Trigonal Mg2Ag3In from first principles

The starting structure is a guess, made by putting other elements into another crystal's structure, and relaxing or resizing it with learned potentials.

Method
r2SCAN: meta-GGA DFT (our DFT code), gave the structure
PBEsol: plane-wave DFT (our DFT code), relaxed for itself
MACE-MPA-0: machine-learned potential, relaxed for itself

Computing times, on virtual CPUs of a shared Intel Xeon server
Method | k-points | One run
r2SCAN (our DFT code) | 9×9×7 | 87 s on 1 CPU
r2SCAN (VASP) | 9×9×7 | not given
PBEsol (our DFT code) | 9×9×7 | 55 s on 1 CPU
OFR2 (VASP) | 9×9×7 | not given
r2SCAN+SOC (our DFT code) | 9×9×7 | 1.7 min on 2 CPUs
HSE06 (our DFT code) | 9×9×7 | 1.8 min on 8 CPUs
MACE-MPA-0 | n/a | under 1 s on 1 CPU
One run is the wall time to compute the 6-atom cell from scratch, at fixed geometry with those k-points, plus any analysis of its bands, orbitals and charges, which differs between methods.

The density of states is a broadened average over interpolated bands, and can be 20% or more from the value at the Fermi level itself.

Properties
Property | r2SCAN | PBEsol | MACE-MPA-0
Formation energy (eV/atom) | −0.177 | −0.209 | −0.188
Volume per atom (Å³) | 18.47 | 18.08 | 18.96
Bulk modulus (GPa) | n/a | n/a | 60
Density of states within 0.4 eV of E_F (states/eV per atom) | 0.21 | 0.22 | n/a

It has no band gap in r2SCAN. It has none in HSE06 either.

Stability
At 0 K, MACE-MPA-0 finds no imaginary vibration in a supercell of 48 atoms.

Structure
The crystal is trigonal, P-3m1 (No. 164), with a = 4.720 Å, c = 5.744 Å. Its sites are Mg 2d (1/3, 2/3, 0.173); Ag 1a (0, 0, 0), 2d (2/3, 1/3, 0.320); In 1b (0, 0, 1/2).